Relaxed surfaces of CuAsSe (Pnma)

Miller indices refer to the conventional cell with roughly a = 11.7 Å, b = 3.9 Å, c = 5.6 Å. A slab's termination, or an adsorbate's site, needn't be the most stable one. Unless it was free, the lattice is the bulk crystal's, which may come from another functional.

A (100) slab (4 As, 4 Cu and 4 Se atoms), relaxed in RPBE:
12
Lattice="4.045 0 0 0 5.7161 0 0 0 24.1663" pbc="T T F"
Se 1.011 1.912 7.046
Cu 3.034 3.053 7.541
As 3.034 5.001 8.915
As 1.011 0.88 9.252
Cu 1.011 2.457 11.109
Se 3.034 3.846 11.084
Se 1.011 0.988 13.082
Cu 3.034 5.315 13.057
As 3.034 3.738 14.914
As 1.011 2.143 15.251
Cu 1.011 0.195 16.625
Se 3.034 4.77 17.12

A (100) slab with N added as an adsorbate (8 As, 8 Cu, 1 N and 8 Se atoms), relaxed in RPBE with the first 16 atoms held:
25
Lattice="4.045 5.7161 0 -4.045 5.7161 0 0 0 24.1663" pbc="T T F"
Se 1.011 1.912 5.796
Se 1.011 7.628 5.796
Cu -1.011 3.053 6.291
Cu -1.011 8.769 6.291
As -1.011 5.001 7.665
As 3.034 5.001 7.665
As -3.034 6.596 8.002
As 1.011 6.596 8.002
Se -1.011 3.846 9.834
Se -1.011 9.562 9.834
Cu 1.011 2.457 9.859
Cu 1.011 8.173 9.859
Cu -1.011 5.315 11.807
Cu 3.034 5.315 11.807
Se -3.034 6.704 11.832
Se 1.011 6.704 11.832
As -0.885 3.714 13.619
As 1.16 7.998 13.996
As -0.831 9.67 14.016
As 0.793 1.817 14.178
N -1.729 8.246 14.651
Cu 1.193 6.112 15.45
Cu -2.786 5.7 15.788
Se -0.702 4.691 15.855
Se 3.151 5.065 16.277

A (100) slab with N added as an adsorbate (8 As, 8 Cu, 1 N and 8 Se atoms), relaxed in RPBE with the first 16 atoms held:
25
Lattice="4.045 5.7161 0 -4.045 5.7161 0 0 0 24.1663" pbc="T T F"
Se 1.011 1.912 5.796
Se 1.011 7.628 5.796
Cu -1.011 3.053 6.291
Cu -1.011 8.769 6.291
As -1.011 5.001 7.665
As 3.034 5.001 7.665
As -3.034 6.596 8.002
As 1.011 6.596 8.002
Se -1.011 3.846 9.834
Se -1.011 9.562 9.834
Cu 1.011 2.457 9.859
Cu 1.011 8.173 9.859
Cu -1.011 5.315 11.807
Cu 3.034 5.315 11.807
Se -3.034 6.704 11.832
Se 1.011 6.704 11.832
As -1.011 9.319 13.704
As 0.755 1.945 14.1
N -1.011 2.704 14.122
As 1.268 7.661 14.1
As -1.011 4.623 14.196
Cu -2.978 5.601 15.393
Cu 0.955 5.601 15.393
Se 3.034 4.633 15.891
Se -1.011 5.343 16.682

A (100) slab with N added as an adsorbate (8 As, 8 Cu, 1 N and 8 Se atoms), relaxed in RPBE with the first 16 atoms held:
25
Lattice="4.045 5.7161 0 -4.045 5.7161 0 0 0 24.1663" pbc="T T F"
Se 1.011 1.912 5.796
Se 1.011 7.628 5.796
Cu -1.011 3.053 6.291
Cu -1.011 8.769 6.291
As -1.011 5.001 7.665
As 3.034 5.001 7.665
As -3.034 6.596 8.002
As 1.011 6.596 8.002
Se -1.011 3.846 9.834
Se -1.011 9.562 9.834
Cu 1.011 2.457 9.859
Cu 1.011 8.173 9.859
Cu -1.011 5.315 11.807
Cu 3.034 5.315 11.807
Se -3.034 6.704 11.832
Se 1.011 6.704 11.832
As -1.019 9.412 13.613
As -0.919 3.828 13.803
As 0.982 2.16 13.972
As 0.986 7.867 14.013
Cu 0.842 5.867 15.314
N -0.338 4.197 15.541
Cu -3.155 6.077 15.54
Se 2.972 4.811 15.76
Se -1.177 5.529 16.633

A (100) slab (8 As, 8 Cu and 8 Se atoms), relaxed in RPBE with the first 16 atoms held:
24
Lattice="4.045 5.7161 0 -4.045 5.7161 0 0 0 24.1663" pbc="T T F"
Se 1.011 1.912 5.796
Se 1.011 7.628 5.796
Cu -1.011 3.053 6.291
Cu -1.011 8.769 6.291
As -1.011 5.001 7.665
As 3.034 5.001 7.665
As -3.034 6.596 8.002
As 1.011 6.596 8.002
Se -1.011 3.846 9.834
Se -1.011 9.562 9.834
Cu 1.011 2.457 9.859
Cu 1.011 8.173 9.859
Cu -1.011 5.315 11.807
Cu 3.034 5.315 11.807
Se -3.034 6.704 11.832
Se 1.011 6.704 11.832
As -1.011 3.738 13.657
As -1.011 9.455 13.658
As 1.011 2.147 13.999
As 1.011 7.864 13.999
Cu -3.034 5.918 15.373
Cu 1.012 5.919 15.373
Se -1.011 4.778 15.861
Se 3.034 4.777 15.863

A (013) slab (28 As, 28 Cu and 28 Se atoms), relaxed in r2SCAN+rVV10:
84
Lattice="11.7077 0 0 0 12.9465 0 0 0 24.9297" pbc="T T F"
Se 2.895 0.612 7.022
Se 2.959 7.086 7.022
As 5.3 0.617 7.152
As 0.554 7.09 7.152
Se 7.656 4.315 7.611
As 11.666 4.776 7.611
Se 9.906 10.788 7.611
As 5.896 11.249 7.611
Cu 3.608 5.247 8.272
Cu 2.245 11.721 8.272
Cu 8.213 6.278 8.602
Cu 9.349 12.752 8.602
Se 1.76 3.944 8.942
As 5.569 4.142 8.858
Cu 9.725 4.265 8.867
Se 4.094 10.417 8.942
As 0.285 10.615 8.858
Cu 7.837 10.738 8.867
Cu 2.07 1.496 9.078
Cu 3.784 7.969 9.078
As 5.86 1.691 9.372
As 11.702 8.164 9.372
Se 9.767 1.845 9.489
Se 7.794 8.318 9.489
As 0.187 1.096 10.438
As 5.667 7.57 10.438
Cu 7.791 1.03 10.586
Se 3.879 1.2 10.615
Cu 9.771 7.503 10.586
Se 1.975 7.673 10.615
Cu 2.041 5.304 10.866
Cu 3.813 11.777 10.866
As 6.111 5.171 11.056
Se 9.821 5.167 11.091
Se 7.741 11.64 11.091
As 11.45 11.644 11.056
As 0.202 4.698 12.219
Se 3.977 4.807 12.185
As 5.652 11.172 12.219
Se 1.877 11.28 12.185
Cu 7.923 4.456 12.341
Cu 9.638 10.929 12.341
Cu 3.785 2.491 12.589
Cu 2.069 8.964 12.589
Se 7.731 2.14 12.745
As 11.506 2.249 12.71
Se 9.831 8.613 12.745
As 6.056 8.722 12.71
Se 1.887 1.78 13.839
Se 3.967 8.254 13.839
As 5.596 1.776 13.874
As 0.257 8.25 13.874
Cu 9.666 1.643 14.064
Cu 7.895 8.116 14.064
Se 7.829 5.747 14.315
Cu 3.917 5.917 14.344
Se 9.733 12.22 14.315
Cu 1.937 12.39 14.344
As 11.521 5.851 14.492
As 6.041 12.324 14.492
Se 1.94 5.102 15.441
Se 3.914 11.575 15.441
As 5.848 5.256 15.557
As 0.006 11.729 15.557
Cu 9.638 5.451 15.852
Cu 7.923 11.924 15.852
Se 9.948 3.003 15.988
Se 7.614 9.476 15.988
Cu 1.983 2.682 16.063
As 6.139 2.805 16.072
Cu 3.871 9.156 16.063
As 11.423 9.278 16.072
Cu 3.495 0.669 16.327
Cu 2.359 7.142 16.327
Cu 8.099 1.7 16.658
Cu 9.462 8.173 16.658
As 0.042 2.171 17.319
Se 4.052 2.632 17.319
As 5.812 8.645 17.319
Se 1.802 9.106 17.319
As 6.408 6.33 17.777
As 11.153 12.804 17.777
Se 8.813 6.335 17.907
Se 8.749 12.808 17.907

A (100) slab (4 As, 4 Cu and 4 Se atoms), relaxed in r2SCAN+rVV10:
12
Lattice="3.8986 0 0 0 5.5513 0 0 0 23.9363" pbc="T T F"
Se 0.975 0.956 7.006
Cu 2.924 5.337 7.519
As 2.924 3.472 8.865
As 0.975 1.9 9.204
Cu 0.975 0.405 11.014
Se 2.924 4.588 11.004
Se 0.975 1.812 12.932
Cu 2.924 3.18 12.923
As 2.924 4.676 14.732
As 0.975 0.697 15.071
Cu 0.975 2.561 16.417
Se 2.924 3.731 16.93

A (201) slab (24 As, 24 Cu and 24 Se atoms), relaxed in r2SCAN+rVV10:
72
Lattice="7.7973 0 0 0 16.135 0 0 0 25.6096" pbc="T T F"
As 2.213 10.002 7.204
As 7.591 10.035 7.188
Cu 2.941 12.169 7.697
Cu 6.843 12.194 7.698
As 2.939 3.147 7.922
As 6.825 3.148 7.996
Se 4.885 13.412 8.07
Se 0.995 13.474 8.199
Cu 4.886 15.724 8.353
Se 2.945 0.805 8.604
Cu 0.984 15.743 8.563
Se 6.82 0.804 8.661
Se 0.991 6.162 8.662
Se 4.873 6.189 8.699
As 1.016 3.902 9.398
As 4.848 3.916 9.409
Se 2.815 9.442 9.483
Se 6.948 9.473 9.45
Cu 2.916 7.031 9.746
Cu 6.845 7.059 9.683
Cu 4.88 10.27 10.31
As 4.884 12.63 10.382
As 0.983 12.617 10.476
Cu 0.978 10.275 10.735
Cu 2.927 0.216 10.931
Cu 6.835 0.229 10.989
As 2.935 14.023 11.252
As 6.832 14.026 11.259
Cu 1.066 3.531 11.719
Cu 4.797 3.518 11.726
Se 4.863 1.149 12.009
Se 0.999 1.162 12.008
As 6.836 6.858 12.021
As 2.929 6.808 12.081
Se 6.83 4.492 12.525
Se 4.883 9.915 12.716
Se 2.933 4.502 12.841
Se 0.986 9.925 13.032
As 0.979 7.559 13.536
As 4.887 7.609 13.476
Se 2.952 13.268 13.548
Se 6.816 13.255 13.548
Cu 3.019 10.898 13.831
Cu 6.749 10.886 13.838
As 0.984 0.391 14.298
As 4.88 0.394 14.305
Cu 0.981 14.187 14.568
Cu 4.889 14.201 14.626
Cu 6.838 4.141 14.822
As 6.833 1.8 15.081
As 2.931 1.786 15.174
Cu 2.936 4.146 15.247
Cu 4.9 7.386 15.811
Cu 0.97 7.357 15.874
Se 0.868 4.943 16.107
Se 5.001 4.975 16.073
As 2.967 10.5 16.147
As 6.799 10.515 16.159
Se 2.942 8.227 16.857
Se 6.825 8.254 16.895
Se 0.996 13.613 16.896
Se 4.87 13.611 16.952
Cu 6.831 14.808 16.994
Cu 2.93 14.828 17.204
Se 6.82 0.943 17.358
Se 2.931 1.004 17.487
As 0.99 11.268 17.561
As 4.877 11.269 17.635
Cu 0.972 2.223 17.859
Cu 4.875 2.247 17.86
As 0.224 4.382 18.368
As 5.602 4.414 18.352

A (312) slab (24 As, 24 Cu and 24 Se atoms), relaxed in r2SCAN+rVV10:
72
Lattice="9.5715 0 0 -0.0437 13.5309 0 0 0 24.24" pbc="T T F"
Se 0.363 12.435 6.808
Se 6.595 1.199 7.088
As 3.548 3.19 7.081
Se 3.149 5.566 7.169
As 3.569 10.033 7.228
As 5.953 10.069 7.221
As 5.943 3.458 7.328
Se 9.482 7.944 7.362
Cu 8.795 0.704 7.556
Cu 2.44 12.033 7.651
Cu 7.192 8.164 7.84
Cu 1.02 5.947 7.997
Cu 9.142 11.565 8.819
As 0.368 2.098 9.023
Cu 5.918 13.517 9.023
Se 6.76 11.296 9.137
Se 3.542 13.521 9.079
Se 9.27 4.446 9.204
Cu 3.649 6.595 9.247
As 2.901 8.831 9.231
As 0.418 9.329 9.218
As 2.86 2.313 9.343
Cu 6.884 4.44 9.257
Se 6.062 6.714 9.291
As 6.797 0.991 10.973
Cu 2.679 12.408 10.978
Se 0.298 12.458 10.98
As 9.288 7.744 11.093
Cu 5.902 10.25 11.086
Se 6.09 3.286 11.18
Cu 0.53 5.544 11.151
Se 2.926 5.501 11.232
As 6.78 8.071 11.171
Se 3.531 10.184 11.152
As 9.304 1.238 11.294
Cu 3.719 3.249 11.315
Cu 9.116 11.343 12.924
As 3.531 13.355 12.946
Se 0.337 9.092 13.008
Se 9.304 4.408 13.088
As 6.055 6.521 13.069
As 3.547 6.849 13.147
Cu 2.733 9.048 13.089
Se 6.745 11.307 13.06
Cu 6.932 4.343 13.154
As 6.081 0.07 13.267
Se 2.965 2.135 13.26
Cu 0.584 2.184 13.262
Se 6.773 7.878 14.949
As 0.403 12.28 14.897
As 2.845 5.263 15.022
As 0.362 5.762 15.009
Cu 9.186 7.998 14.993
Se 3.565 10.147 15.036
Cu 5.951 10.153 14.983
Se 6.075 3.296 15.103
Cu 6.917 1.075 15.217
Se 9.293 1.071 15.161
As 2.896 12.494 15.217
Cu 3.693 3.027 15.421
Cu 2.244 8.645 16.243
Cu 5.643 6.429 16.4
Cu 0.824 2.56 16.589
Cu 4.083 0.357 16.684
Se 3.353 6.649 16.878
As 6.892 11.135 16.912
As 6.881 4.524 17.019
As 9.266 4.559 17.012
Se 0.115 9.027 17.071
As 9.287 11.403 17.159
Se 6.24 13.394 17.152
Se 2.901 2.157 17.432

A (411) slab (20 As, 20 Cu and 20 Se atoms), relaxed in r2SCAN+rVV10:
60
Lattice="6.7835 0 0 2.1789 17.3186 0 0 0 24.8789" pbc="T T F"
Se 6.409 17.199 7.196
Se 1.557 8.138 7.388
As 2.139 5.865 7.982
As 2.613 14.93 8.096
As 6.694 4.874 8.285
Cu 6.318 8.669 8.377
As 7.554 13.461 8.36
Cu 8.391 17.106 8.384
Se 4.729 10.366 8.548
Cu 3.438 1.222 8.844
Se 1.087 1.429 8.902
Cu 6.494 15.545 8.92
Cu 2.455 9.634 9.072
Se 5.622 6.687 9.462
Se 4.356 14.834 9.768
As 7.998 11.552 9.851
Cu 3.4 6.054 9.962
As 6.935 3.27 10.212
Cu 3.19 16.873 10.445
As 4.551 2.41 10.476
As 5.562 11.291 10.573
Se 2.365 8.003 10.844
Se 7.71 16.261 11.157
Cu 6.907 7.374 11.33
Cu 4.313 13.112 11.385
Se 3.527 4.323 11.557
Se 2.083 12.527 11.917
As 5.71 9.239 12.05
Cu 1.323 3.722 12.195
As 4.66 0.8 12.411
As 2.185 0.061 12.468
Cu 7.701 14.458 12.684
As 3.314 8.941 12.829
Se 6.941 5.654 12.962
Se 5.497 13.857 13.322
Cu 4.711 5.069 13.494
Cu 2.117 10.806 13.549
Se 1.314 1.919 13.722
Se 6.66 10.177 14.035
As 3.462 6.889 14.306
Cu 5.834 1.307 14.434
As 4.473 15.77 14.403
As 2.089 14.91 14.667
Cu 5.624 12.126 14.917
As 1.026 6.628 15.028
Se 4.669 3.347 15.111
Se 3.402 11.493 15.417
Cu 6.569 8.546 15.807
Cu 2.53 2.635 15.959
Se 7.938 16.751 15.977
Cu 5.587 16.958 16.035
Se 4.295 7.814 16.331
Cu 0.633 1.075 16.495
As 1.47 4.719 16.519
Cu 2.706 9.511 16.502
As 2.331 13.307 16.594
As 6.411 3.25 16.783
As 6.885 12.315 16.897
Se 7.467 10.043 17.491
Se 2.615 0.981 17.683

A (321) slab (28 As, 28 Cu and 28 Se atoms), relaxed in r2SCAN+rVV10:
84
Lattice="11.7672 0 0 -3.9461 12.9427 0 0 0 24.7515" pbc="T T F"
Se 3.817 1.478 7.061
As 5.885 2.791 7.187
Se 7.054 11.174 7.223
As 4.738 9.838 7.266
As -0.659 3.242 7.449
Se 2.129 5.194 7.52
As 8.738 9.491 7.529
Se 5.437 7.614 7.566
Cu 7.543 1.512 8.159
Cu 0.183 12.432 8.247
Cu 0.594 6.698 8.272
Cu -1.452 5.102 8.515
Se 2.547 12.385 8.575
Se 9.773 1.641 8.752
Cu 4.018 6.05 8.752
As -1.18 10.603 8.76
As 1.252 3.454 8.933
Cu 7.34 8.203 8.912
Cu 7.024 12.537 9.148
Cu 2.745 1.567 9.162
As 5.38 4.118 9.179
Se 8.481 6.186 9.37
Se 0.061 8.58 9.435
As 3.626 10.353 9.416
Se 1.126 0.288 10.379
Cu -1.174 6.752 10.441
As 7.499 4.302 10.538
Cu 5.721 0.429 10.612
Se 4.424 2.448 10.645
Cu 2.129 8.989 10.629
As 5.626 11.263 10.567
Cu 9.007 2.509 10.834
As 0.294 4.93 10.826
Se 3.366 6.979 10.862
Se 6.696 9.138 11.005
As -1.83 11.124 11.09
As 0.354 12.009 11.929
Se 7.605 1.001 12.065
Cu 5.324 7.533 12.086
Se -0.911 3.284 12.154
As 2.346 5.299 12.274
Cu 8.611 9.645 12.333
Cu 0.431 1.332 12.419
As 6.696 5.678 12.477
Se -1.815 7.693 12.598
Cu 3.718 3.444 12.666
Se 1.437 9.976 12.686
As 4.741 11.911 12.823
Se 2.346 1.839 13.746
As 6.925 12.795 13.662
Se 5.676 3.998 13.889
As 8.748 6.047 13.926
Cu 0.035 8.468 13.917
Cu 6.913 1.988 14.122
Se 4.618 8.529 14.106
Cu 3.321 10.548 14.139
As 1.543 6.675 14.213
As -0.531 12.657 14.185
Cu 10.216 4.225 14.311
Se 7.915 10.689 14.373
As 5.415 0.624 15.335
Se 8.981 2.398 15.316
Se 0.561 4.792 15.382
As 3.662 6.859 15.572
Cu 6.296 9.411 15.589
Cu -1.928 11.383 15.603
Cu 1.702 2.774 15.839
As 7.789 7.523 15.819
As 10.222 0.374 15.991
Cu 5.024 4.927 15.999
Se -0.731 9.336 16
Cu -1.274 5.875 16.237
Se 2.549 11.535 16.177
Cu 8.448 4.279 16.48
Cu 4.912 11.488 16.505
Cu 1.498 9.465 16.593
As 0.304 1.486 17.223
Se 3.605 3.363 17.185
Se 6.913 5.783 17.232
As -2.067 7.735 17.302
As 4.303 1.139 17.486
Se -1.959 12.746 17.528
As 3.156 8.186 17.564
Se 5.225 9.5 17.691

A (010) slab (12 As, 12 Cu and 12 Se atoms), relaxed in r2SCAN+rVV10:
36
Lattice="5.5513 0 0 0 11.7077 0 0 0 23.8866" pbc="T T F"
Se 4.797 1.733 6.92
Se 3.53 7.586 6.92
As 4.962 5.67 7.023
As 3.365 11.524 7.023
Cu 3.792 3.714 7.651
Cu 4.534 9.568 7.651
As 1.993 0.214 8.966
Cu 0.394 1.975 8.968
Se 1.881 3.891 8.985
As 0.783 6.068 8.966
Cu 2.382 7.828 8.968
Se 0.894 9.745 8.985
Cu 3.263 3.879 10.928
Cu 5.064 9.733 10.928
Se 4.68 1.946 10.99
As 4.799 5.667 10.975
Se 3.647 7.799 10.99
As 3.528 11.521 10.975
As 2.023 0.187 12.912
Se 1.905 3.908 12.896
As 0.752 6.04 12.912
Se 0.871 9.762 12.896
Cu 0.487 1.975 12.958
Cu 2.288 7.828 12.958
Se 4.657 1.963 14.901
Cu 3.169 3.879 14.918
As 4.768 5.64 14.921
Se 3.67 7.817 14.901
Cu 5.158 9.733 14.918
As 3.559 11.494 14.921
Cu 1.017 2.14 16.236
Cu 1.759 7.994 16.236
As 2.186 0.184 16.863
As 0.589 6.038 16.863
Se 2.022 4.121 16.967
Se 0.754 9.975 16.967

A (301) slab (16 As, 16 Cu and 16 Se atoms), relaxed in r2SCAN+rVV10:
48
Lattice="3.8986 0 0 0 20.3574 0 0 0 24.9252" pbc="T T F"
As 2.924 0.831 7.008
Se 2.924 7.341 7.092
As 0.975 10.555 7.069
Se 0.975 3.977 7.18
Cu 2.924 5.146 7.88
Cu 0.975 8.311 7.913
As 2.924 11.82 7.945
Cu 2.924 14.143 7.947
Cu 0.975 17.777 8.045
Se 2.924 19.013 8.129
Se 0.975 15.447 8.173
As 0.975 1.86 8.285
As 2.924 5.216 10.233
Se 0.975 8.441 10.324
Se 2.924 11.747 10.409
Cu 2.924 18.915 10.522
Cu 0.975 1.928 10.628
As 0.975 15.111 10.593
Cu 2.924 9.496 11.151
Cu 0.975 12.836 11.167
As 2.924 16.647 11.152
Se 2.924 3.068 11.375
As 0.975 6.31 11.438
Se 0.975 20.017 11.379
As 2.924 9.663 13.487
Se 2.924 16.314 13.546
Se 0.975 12.906 13.55
Cu 2.924 3.138 13.758
Cu 0.975 6.478 13.774
As 0.975 19.684 13.774
As 2.924 0.863 14.332
Cu 2.924 14.046 14.297
Cu 0.975 17.416 14.403
Se 0.975 4.226 14.517
Se 2.924 7.533 14.601
As 0.975 10.758 14.692
As 2.924 14.114 16.64
Se 2.924 0.527 16.752
Se 0.975 17.319 16.796
Cu 2.924 18.554 16.881
Cu 0.975 1.831 16.978
As 0.975 4.154 16.98
Cu 2.924 7.663 17.012
Cu 0.975 10.828 17.046
Se 2.924 11.997 17.745
Se 0.975 8.633 17.834
As 2.924 5.419 17.857
As 0.975 15.143 17.918

A (501) slab (20 As, 20 Cu and 20 Se atoms), relaxed in r2SCAN+rVV10:
60
Lattice="3.8986 0 0 0 30.1247 0 0 0 24.9082" pbc="T T F"
Se 0.975 0.252 6.875
As 2.924 27.314 7.451
Cu 2.924 1.131 7.769
As 0.975 11.85 7.819
Se 0.975 16.8 7.946
Cu 2.924 15.532 8.007
Se 2.924 8.779 8.429
As 2.924 13.248 8.44
As 0.975 28.588 8.469
Se 2.924 25.462 9.019
Se 0.975 5.528 9.095
Cu 0.975 9.827 9.083
Cu 0.975 24.293 9.341
Cu 2.924 6.789 9.646
As 2.924 2.392 9.695
Cu 2.924 20.765 10.01
Se 0.975 22.063 9.957
As 0.975 16.96 10.321
As 0.975 3.729 10.628
As 2.924 18.547 10.586
Cu 0.975 29.289 10.724
Se 2.924 13.687 10.856
Se 2.924 0.465 11.175
Se 0.975 10.436 11.413
Cu 0.975 14.881 11.412
Cu 2.924 25.896 11.379
Se 0.975 27.222 11.922
As 2.924 7.317 11.954
Cu 2.924 11.62 12.018
As 0.975 22.211 12.391
As 2.924 23.824 12.517
Cu 0.975 4.289 12.89
As 0.975 8.593 12.954
Se 2.924 18.812 12.986
Cu 2.924 1.028 13.496
Se 2.924 5.474 13.495
Cu 0.975 20.138 13.529
Se 0.975 15.444 13.733
Se 0.975 2.222 14.052
Cu 2.924 16.745 14.184
As 2.924 12.181 14.28
As 0.975 27.487 14.322
As 2.924 29.074 14.587
Cu 0.975 25.269 14.898
Se 2.924 23.971 14.951
As 0.975 13.518 15.213
Cu 0.975 9.121 15.262
Cu 2.924 21.741 15.568
Cu 2.924 6.083 15.826
Se 2.924 10.382 15.813
Se 0.975 20.572 15.889
As 2.924 17.447 16.439
As 0.975 2.661 16.468
Se 0.975 7.13 16.479
Cu 0.975 0.378 16.901
Se 2.924 29.234 16.963
As 2.924 4.059 17.089
Cu 0.975 14.778 17.139
As 0.975 18.72 17.458
Se 2.924 15.658 18.033

A (412) slab (24 As, 24 Cu and 24 Se atoms), relaxed in r2SCAN+rVV10 with the first 27 atoms held:
72
Lattice="9.5715 0 0 3.1322 14.7944 0 0 0 24.6237" pbc="T T F"
As 9.232 13.31 10.396
Se 2.96 0.559 10.649
Cu 0.58 0.558 10.671
Cu 6.953 2.762 10.944
Se 9.333 2.783 10.938
As 6.078 4.925 11.062
As 3.581 5.311 11.175
Cu 2.706 7.474 11.293
Se 9.897 7.453 11.3
Se 6.699 9.677 11.589
Cu 9.079 9.678 11.567
As 3.559 11.72 11.841
As 6.056 11.928 12.186
Se 12.487 13.971 12.438
Cu 10.107 13.97 12.46
Cu 3.777 1.379 12.734
Se 6.157 1.4 12.727
As 2.902 3.543 12.851
As 9.977 3.928 12.965
Se 6.721 6.071 13.089
Cu 9.101 6.092 13.082
Se 3.523 8.295 13.378
Cu 5.903 8.296 13.356
As 9.955 10.338 13.631
As 2.88 10.545 13.975
Cu 6.931 12.588 14.249
Se 9.312 12.589 14.227
Se 9.503 2.168 7.29
Se 6.341 5.434 7.398
As 9.976 7.843 7.515
As 2.798 7.8 7.597
Se 6.747 10.313 7.623
Se 3.369 12.791 7.716
Cu 7.636 3.472 7.809
Cu 4.057 5.838 7.898
Cu 8.863 9.756 8.269
As 9.811 14.472 8.251
Cu 5.446 12.048 8.364
As 9.105 0.119 8.678
Se 6.088 1.947 8.822
Cu 9.933 3.962 8.946
Se 2.807 4.235 9.128
As 9.265 6.263 9.239
Cu 3.876 2.212 9.345
As 6.779 6.707 9.36
Cu 5.962 8.984 9.37
Cu 2.859 11.289 9.547
Se 3.559 8.935 9.605
Se 10.022 11.059 9.836
As 6.724 13.084 10.031
Se 2.96 0.026 14.51
As 9.316 2.102 14.644
Cu 3.676 14.595 14.68
As 6.834 2.516 14.774
Se 3.622 4.683 14.881
Cu 6.045 4.736 14.949
Cu 2.754 6.925 15.182
Se 9.908 6.902 15.198
As 6.936 9.065 15.304
As 9.377 9.205 15.79
Cu 10.558 13.824 15.807
Se 6.253 11.221 16.042
Cu 3.887 10.808 16.077
Cu 2.576 2.992 16.163
Cu 8.562 5.29 16.289
Se 3.074 13.056 16.338
As 6.252 0.932 16.533
As 3.845 1.038 16.525
Se 9.84 3.287 16.629
As 3.714 8.481 16.649
Se 6.408 5.605 17.121
As 5.968 7.972 17.304

A (121) slab (24 As, 24 Cu and 24 Se atoms), relaxed in r2SCAN+rVV10 with the first 28 atoms held:
72
Lattice="11.7672 0 0 -5.2378 11.8513 0 0 0 25.3374" pbc="T T F"
Cu 5.715 9.182 10.704
Se 2.073 3.265 10.837
Se 4.385 11.155 10.867
Cu 0.743 5.238 11
Cu -2.787 11.213 11.316
Se 5.338 5.321 11.445
As 1.027 1.202 11.533
As 4.291 7.497 11.475
As 5.432 1.652 11.988
As -3.071 7.208 12.046
Se -4.117 9.385 12.076
Cu 4.008 3.492 12.205
Cu 0.478 9.468 12.521
Se 8.603 3.55 12.654
Se -0.853 11.441 12.684
Cu 7.272 5.523 12.817
Cu 3.742 11.499 13.133
As 7.556 1.487 13.35
Se 0.1 5.606 13.262
As -0.946 7.783 13.292
As 0.194 1.938 13.805
As 3.459 7.494 13.863
Se 2.412 9.671 13.893
Cu -1.23 3.778 14.022
Cu 7.007 9.753 14.338
Se 3.365 3.836 14.471
Se 5.677 11.726 14.501
Cu 2.035 5.809 14.634
Se 3.834 11.278 7.27
Se 4.245 5.026 7.74
As 11.121 0.634 7.794
Cu 4.09 9.047 7.935
As 2.983 7.01 7.978
As 4.42 1.118 8.233
As 7.525 6.652 8.27
Se 6.393 8.755 8.439
Cu -4.307 10.892 8.372
Se 7.403 2.934 8.925
Cu 3.522 3.154 8.972
Se -2.099 11.038 9.03
Cu 6.127 4.926 9.218
Cu 2.606 10.894 9.26
Se -1.152 5.057 9.537
Cu -0.967 9.054 9.519
As 6.331 0.936 9.702
As -2.294 7.146 9.692
As 10.667 1.339 10.118
As 2.181 6.921 10.238
Se 1.23 9.175 10.23
Cu 9.281 3.27 10.353
Cu -1.531 11.721 14.984
Se 6.52 5.816 15.107
As 5.569 8.07 15.099
As 2.321 1.801 15.22
As 6.657 2.203 15.636
As -1.723 7.845 15.645
Cu 8.717 5.937 15.819
Se -2.865 9.934 15.8
Cu 5.144 4.097 16.077
Cu 1.623 10.065 16.119
Se 9.849 3.953 16.307
Se 5.585 0.206 16.413
Cu 4.228 11.837 16.365
Se 1.357 6.236 16.898
Cu 0.29 4.1 16.966
As 8.567 2.022 17.104
As 0.225 8.339 17.068
Cu 3.66 5.944 17.402
As 4.767 7.981 17.359
As 1.866 2.505 17.543
Se 3.505 9.965 17.598
Se 3.916 3.713 18.068
